Relaxed structures from a DFT study of interstitial H at the I2 stacking fault on (0001) in ZnO (P63mc)

They can include metastable forms and reference structures, such as a clean host or a free molecule. Learned potentials proposed many of the starting structures, and made any amorphous part.

A guest at one site (HO120Zn120, charge +1), relaxed in r2SCAN:
241
Lattice="9.7068 -5.6042 0 0 11.2085 0 -1.6178 -0.934 26.0828" pbc="T T T"
Zn 4.853 -2.802 0.002
Zn 8.088 -2.803 0.002
Zn -0.001 0 0.002
Zn 3.235 -0.001 0.003
Zn 6.47 -0.001 0.002
Zn 1.616 2.802 0.003
Zn 4.852 2.801 0.004
Zn 8.088 2.802 0.003
Zn 0 5.604 0.002
Zn 3.234 5.603 0.002
Zn 6.471 5.604 0.003
Zn 1.616 8.407 0.002
O 4.856 -2.8 1.976
O 8.092 -2.802 1.976
O 0.002 0.001 1.976
O 3.238 0.001 1.977
O 6.473 0.001 1.976
O 1.62 2.803 1.977
O 4.855 2.803 1.977
O 8.091 2.804 1.976
O 0.003 5.606 1.976
O 3.238 5.605 1.976
O 6.474 5.605 1.976
O 1.62 8.409 1.976
Zn 6.474 -3.735 2.601
Zn 1.62 -0.932 2.603
Zn 4.855 -0.932 2.603
Zn 8.092 -0.933 2.6
Zn 0.003 1.869 2.603
Zn 3.237 1.869 2.604
Zn 6.474 1.87 2.602
Zn 1.62 4.671 2.603
Zn 4.856 4.671 2.602
Zn 8.092 4.672 2.603
Zn 0.002 7.474 2.601
Zn 3.238 7.474 2.6
O 6.478 -3.734 4.579
O 1.623 -0.93 4.582
O 4.859 -0.93 4.581
O 8.095 -0.932 4.577
O 0.006 1.871 4.582
O 3.241 1.871 4.583
O 6.477 1.872 4.579
O 1.624 4.673 4.581
O 4.86 4.673 4.579
O 8.095 4.674 4.581
O 0.005 7.477 4.579
O 3.24 7.477 4.578
Zn 4.86 -2.8 5.195
Zn 8.095 -2.799 5.2
Zn 0.005 0.003 5.202
Zn 3.241 0.003 5.202
Zn 6.479 0.004 5.196
Zn 1.623 2.806 5.202
Zn 4.86 2.806 5.199
Zn 8.094 2.806 5.201
Zn 0.004 5.609 5.195
Zn 3.243 5.609 5.196
Zn 6.477 5.607 5.201
Zn 1.623 8.41 5.2
O 4.865 -2.801 7.177
O 8.098 -2.797 7.182
O 0.007 0.004 7.185
O 3.245 0.003 7.186
O 6.484 0.007 7.178
O 1.625 2.809 7.186
O 4.862 2.808 7.182
O 8.096 2.808 7.183
O 0.007 5.614 7.177
O 3.248 5.613 7.178
O 6.48 5.608 7.183
O 1.626 8.412 7.182
Zn 6.481 -3.732 7.797
Zn 1.624 -0.93 7.797
Zn 4.87 -0.933 7.783
Zn 8.1 -0.929 7.795
Zn 0.006 1.872 7.797
Zn 3.246 1.874 7.791
Zn 6.48 1.872 7.797
Zn 1.627 4.684 7.783
Zn 4.861 4.676 7.797
Zn 8.095 4.674 7.797
Zn 0.008 7.479 7.797
Zn 3.246 7.48 7.795
O 6.487 -3.734 9.782
O 1.626 -0.923 9.787
O 4.882 -0.936 9.768
O 8.108 -0.929 9.78
O 0.013 1.87 9.787
O 3.245 1.874 9.782
O 6.479 1.872 9.783
O 1.63 4.697 9.768
O 4.86 4.676 9.783
O 8.097 4.675 9.785
O 0.01 7.485 9.782
O 3.249 7.487 9.78
Zn 4.872 -2.799 10.396
Zn 8.1 -2.795 10.396
Zn 0 0 10.393
Zn 3.268 -0.007 10.352
Zn 6.492 0.003 10.393
Zn 1.628 2.834 10.352
Zn 4.864 2.809 10.396
Zn 8.095 2.806 10.396
Zn 0.012 5.619 10.396
Zn 3.248 5.622 10.393
Zn 6.477 5.608 10.396
Zn 1.629 8.413 10.396
O 4.872 -2.795 12.387
O 8.104 -2.795 12.389
O 0.023 0.014 12.412
O 3.283 -0.01 12.362
O 6.494 0 12.386
O 1.632 2.849 12.362
O 4.861 2.807 12.393
O 8.096 2.811 12.389
O 0.015 5.617 12.387
O 3.247 5.624 12.386
O 6.482 5.606 12.389
O 1.631 8.417 12.389
Zn 1.698 0.981 12.778
Zn 8.082 -4.656 13.003
Zn 3.253 -1.874 13.006
Zn 6.486 -1.864 13.014
Zn 4.889 0.939 12.992
Zn 8.105 0.942 13.004
Zn 6.481 3.742 13.014
Zn 0.003 3.755 13.006
Zn 3.257 3.766 12.992
Zn 1.628 6.55 13.014
Zn 4.868 6.549 13.004
Zn 0.008 9.327 13.003
H 0.565 0.327 14.496
O 1.341 0.775 14.891
O 8.098 -4.675 15.003
O 3.266 -1.888 14.995
O 6.482 -1.874 15.002
O 4.84 0.916 14.989
O 8.084 0.944 14.992
O 3.213 3.734 14.989
O 6.459 3.73 15.003
O -0.003 3.773 14.995
O 4.859 6.53 14.992
O 1.618 6.552 15.002
O 0 9.351 15.003
Zn 6.463 -3.741 15.637
Zn 4.873 -0.954 15.649
Zn 8.074 -0.907 15.643
Zn 6.483 1.866 15.636
Zn 1.61 4.697 15.649
Zn 4.857 4.682 15.637
Zn 3.251 7.446 15.643
Zn -0.009 7.469 15.637
Zn 1.667 -1.115 15.741
Zn -0.133 2.002 15.741
Zn 3.415 1.972 15.7
Zn 8.07 4.66 15.654
O 6.464 -3.745 17.609
O 4.846 -0.941 17.616
O 8.082 -0.935 17.613
O 3.206 1.852 17.599
O 6.448 1.86 17.605
O 1.608 4.668 17.616
O 4.834 4.655 17.606
O 8.078 4.664 17.621
O -0.012 7.471 17.609
O 3.231 7.467 17.613
O 1.618 -0.951 17.658
O -0.015 1.877 17.658
Zn 8.064 -4.684 18.282
Zn 3.253 -1.889 18.293
Zn 6.469 -1.878 18.26
Zn 1.595 0.921 18.277
Zn 4.847 0.917 18.274
Zn 8.075 0.935 18.258
Zn 3.217 3.74 18.274
Zn 6.456 3.728 18.259
Zn -0.01 3.762 18.292
Zn 1.608 6.542 18.26
Zn 4.847 6.526 18.258
Zn -0.025 9.326 18.282
O 8.08 -4.675 20.241
O 3.233 -1.874 20.248
O 6.465 -1.872 20.226
O 1.61 0.93 20.235
O 4.842 0.931 20.23
O 8.079 0.932 20.224
O -0.007 3.737 20.248
O 3.227 3.728 20.23
O 6.462 3.731 20.224
O 1.611 6.535 20.226
O 4.847 6.531 20.224
O -0.009 9.336 20.241
Zn 6.46 -3.738 20.877
Zn 1.611 -0.94 20.881
Zn 4.852 -0.937 20.883
Zn 8.076 -0.933 20.879
Zn -0.009 1.865 20.881
Zn 3.226 1.863 20.885
Zn 6.464 1.866 20.874
Zn 1.614 4.671 20.882
Zn 4.848 4.665 20.874
Zn 8.077 4.664 20.881
Zn -0.008 7.464 20.877
Zn 3.23 7.461 20.879
O 6.466 -3.738 22.843
O 1.614 -0.936 22.846
O 4.851 -0.935 22.846
O 8.083 -0.935 22.844
O -0.004 1.866 22.846
O 3.231 1.866 22.847
O 6.466 1.866 22.84
O 1.615 4.669 22.846
O 4.849 4.667 22.84
O 8.083 4.667 22.845
O -0.005 7.469 22.842
O 3.232 7.468 22.844
Zn 8.084 -4.673 23.482
Zn 3.232 -1.871 23.482
Zn 6.468 -1.871 23.485
Zn 1.613 0.931 23.486
Zn 4.85 0.932 23.485
Zn 8.084 0.933 23.483
Zn -0.005 3.735 23.482
Zn 3.232 3.734 23.485
Zn 6.465 3.733 23.483
Zn 1.613 6.537 23.485
Zn 4.85 6.534 23.483
Zn -0.005 9.337 23.482
O 8.088 -4.671 25.452
O 3.235 -1.869 25.452
O 6.47 -1.869 25.454
O 1.617 0.933 25.455
O 4.853 0.934 25.454
O 8.088 0.934 25.452
O -0.001 3.736 25.452
O 3.235 3.736 25.454
O 6.47 3.735 25.452
O 1.617 6.538 25.454
O 4.853 6.537 25.452
O -0.001 9.34 25.452

A guest at one site (HO120Zn120, charge +1), relaxed in r2SCAN:
241
Lattice="9.7068 -5.6042 0 0 11.2085 0 -1.6178 -0.934 26.0828" pbc="T T T"
Zn 4.858 -2.801 0.009
Zn 8.094 -2.801 0.007
Zn 0.006 0.003 0.007
Zn 3.238 0.002 0.008
Zn 6.475 0.001 0.005
Zn 1.62 2.804 0.008
Zn 4.858 2.805 0.009
Zn 8.094 2.804 0.006
Zn 0.003 5.608 0.009
Zn 3.238 5.608 0.005
Zn 6.476 5.608 0.006
Zn 1.621 8.411 0.007
O 4.855 -2.802 1.977
O 8.091 -2.802 1.975
O 0.002 0.001 1.975
O 3.236 0.001 1.976
O 6.473 0 1.974
O 1.619 2.803 1.976
O 4.855 2.803 1.977
O 8.091 2.803 1.975
O 0.001 5.605 1.977
O 3.236 5.606 1.974
O 6.473 5.606 1.975
O 1.619 8.408 1.975
Zn 6.473 -3.736 2.609
Zn 1.619 -0.933 2.611
Zn 4.855 -0.933 2.609
Zn 8.09 -0.934 2.609
Zn 0.001 1.869 2.611
Zn 3.237 1.869 2.61
Zn 6.473 1.868 2.608
Zn 1.619 4.671 2.609
Zn 4.854 4.672 2.608
Zn 8.09 4.671 2.608
Zn 0.001 7.474 2.609
Zn 3.236 7.473 2.609
O 6.47 -3.737 4.582
O 1.617 -0.934 4.583
O 4.852 -0.934 4.582
O 8.088 -0.935 4.582
O -0.001 1.867 4.583
O 3.235 1.868 4.582
O 6.47 1.867 4.581
O 1.617 4.67 4.582
O 4.852 4.67 4.581
O 8.088 4.67 4.581
O -0.001 7.472 4.582
O 3.234 7.472 4.582
Zn 4.853 -2.803 5.208
Zn 8.088 -2.803 5.209
Zn -0.002 -0.001 5.209
Zn 3.235 0 5.209
Zn 6.47 0 5.209
Zn 1.617 2.802 5.209
Zn 4.853 2.802 5.208
Zn 8.088 2.802 5.208
Zn -0.001 5.604 5.208
Zn 3.235 5.604 5.209
Zn 6.47 5.604 5.208
Zn 1.617 8.406 5.209
O 4.851 -2.804 7.185
O 8.085 -2.805 7.186
O -0.005 -0.003 7.187
O 3.232 -0.002 7.186
O 6.468 -0.002 7.186
O 1.614 2.8 7.186
O 4.85 2.8 7.185
O 8.085 2.799 7.185
O -0.003 5.603 7.185
O 3.232 5.603 7.186
O 6.467 5.603 7.185
O 1.613 8.405 7.186
Zn 6.468 -3.739 7.807
Zn 1.614 -0.936 7.806
Zn 4.85 -0.936 7.805
Zn 8.087 -0.937 7.804
Zn -0.004 1.866 7.806
Zn 3.232 1.866 7.806
Zn 6.468 1.866 7.805
Zn 1.614 4.668 7.805
Zn 4.85 4.668 7.805
Zn 8.083 4.667 7.805
Zn -0.004 7.471 7.807
Zn 3.232 7.472 7.804
O 6.466 -3.74 9.789
O 1.611 -0.936 9.787
O 4.848 -0.937 9.787
O 8.087 -0.94 9.785
O -0.005 1.864 9.787
O 3.23 1.865 9.788
O 6.465 1.864 9.786
O 1.613 4.667 9.787
O 4.846 4.667 9.786
O 8.078 4.664 9.786
O -0.007 7.47 9.789
O 3.229 7.474 9.785
Zn 4.848 -2.805 10.403
Zn 8.084 -2.807 10.404
Zn -0.011 -0.006 10.396
Zn 3.23 -0.004 10.401
Zn 6.469 -0.006 10.397
Zn 1.611 2.799 10.401
Zn 4.849 2.8 10.401
Zn 8.081 2.798 10.406
Zn -0.005 5.601 10.403
Zn 3.23 5.606 10.397
Zn 6.463 5.6 10.406
Zn 1.611 8.405 10.404
O 4.847 -2.803 12.394
O 8.085 -2.81 12.395
O -0.02 -0.011 12.387
O 3.226 -0.002 12.397
O 6.472 -0.01 12.388
O 1.611 2.795 12.397
O 4.845 2.797 12.394
O 8.076 2.795 12.397
O -0.004 5.6 12.394
O 3.227 5.61 12.388
O 6.458 5.596 12.397
O 1.609 8.407 12.395
Zn 8.074 -4.677 13.009
Zn 3.229 -1.874 13.008
Zn 6.468 -1.875 13.009
Zn 1.593 0.92 12.978
Zn 4.859 0.923 12.986
Zn 8.085 0.927 13.008
Zn -0.008 3.734 13.008
Zn 3.229 3.747 12.986
Zn 6.461 3.731 13.016
Zn 1.61 6.54 13.009
Zn 4.845 6.539 13.008
Zn -0.014 9.331 13.009
O 8.075 -4.679 15.003
O 3.23 -1.874 15.002
O 6.466 -1.873 15.001
O 1.577 0.911 14.994
O 4.849 0.925 14.99
O 8.082 0.925 15.002
O -0.008 3.734 15.002
O 3.225 3.738 14.99
O 6.455 3.727 15.013
O 1.611 6.537 15.001
O 4.842 6.537 15.002
O -0.015 9.333 15.003
Zn 3.191 1.843 15.432
Zn 6.46 -3.739 15.613
Zn 1.606 -0.961 15.606
Zn 4.849 -0.945 15.611
Zn 8.08 -0.94 15.623
Zn -0.029 1.872 15.606
Zn 6.474 1.856 15.613
Zn 1.606 4.672 15.611
Zn 4.844 4.679 15.613
Zn 8.076 4.663 15.622
Zn -0.009 7.465 15.613
Zn 3.226 7.468 15.623
H 4.318 2.494 17.253
O 3.504 2.023 17.519
O 6.474 -3.754 17.597
O 4.855 -0.984 17.598
O 1.64 -0.929 17.598
O 8.072 -0.927 17.608
O 0.015 1.886 17.598
O 6.443 1.87 17.611
O 4.84 4.645 17.611
O 1.575 4.697 17.598
O 8.096 4.675 17.608
O -0.014 7.484 17.597
O 3.232 7.454 17.608
Zn 8.079 -4.67 18.24
Zn 6.486 -1.904 18.246
Zn 8.089 0.941 18.238
Zn 4.859 6.535 18.238
Zn 1.594 6.57 18.246
Zn -0.005 9.332 18.24
Zn 3.239 -1.9 18.254
Zn 1.445 0.835 18.309
Zn 6.489 3.747 18.261
Zn -0.027 3.756 18.254
Zn 4.99 0.77 18.358
Zn 3.162 3.937 18.358
O 8.111 -4.663 20.209
O 3.243 -1.867 20.221
O 6.476 -1.869 20.217
O 1.645 0.95 20.209
O 8.092 0.943 20.211
O 0.004 3.743 20.221
O 6.48 3.741 20.226
O 1.619 6.543 20.217
O 4.863 6.537 20.211
O 0.017 9.356 20.209
O 4.867 0.922 20.27
O 3.231 3.754 20.27
Zn 6.483 -3.739 20.862
Zn 4.861 -0.965 20.903
Zn 1.634 -0.939 20.88
Zn 8.088 -0.924 20.864
Zn 0.003 1.885 20.88
Zn 3.256 1.88 20.885
Zn 6.495 1.882 20.889
Zn 1.594 4.693 20.903
Zn 4.877 4.684 20.889
Zn 8.103 4.679 20.864
Zn 0.003 7.484 20.862
Zn 3.243 7.467 20.864
O 6.479 -3.735 22.828
O 1.625 -0.927 22.836
O 8.094 -0.93 22.83
O 0.01 1.871 22.836
O 3.242 1.872 22.842
O 6.479 1.873 22.847
O 4.861 4.675 22.847
O 8.096 4.675 22.828
O 0.005 7.479 22.827
O 3.241 7.475 22.83
O 4.859 -0.937 22.856
O 1.618 4.677 22.856
Zn 8.095 -4.668 23.48
Zn 3.237 -1.871 23.489
Zn 6.483 -1.871 23.485
Zn 1.625 0.939 23.49
Zn 4.861 0.936 23.488
Zn 8.1 0.936 23.483
Zn -0.002 3.739 23.489
Zn 3.241 3.742 23.488
Zn 6.482 3.743 23.488
Zn 4.86 6.547 23.483
Zn 1.622 6.55 23.485
Zn 0.004 9.345 23.48
O 8.094 -4.668 25.445
O 6.477 -1.867 25.45
O 8.094 0.936 25.448
O 1.621 6.543 25.45
O 4.858 6.542 25.448
O 0.004 9.343 25.445
O 3.237 -1.867 25.452
O 1.622 0.936 25.452
O 4.857 0.936 25.452
O 0.002 3.738 25.452
O 3.239 3.739 25.452
O 6.477 3.74 25.452
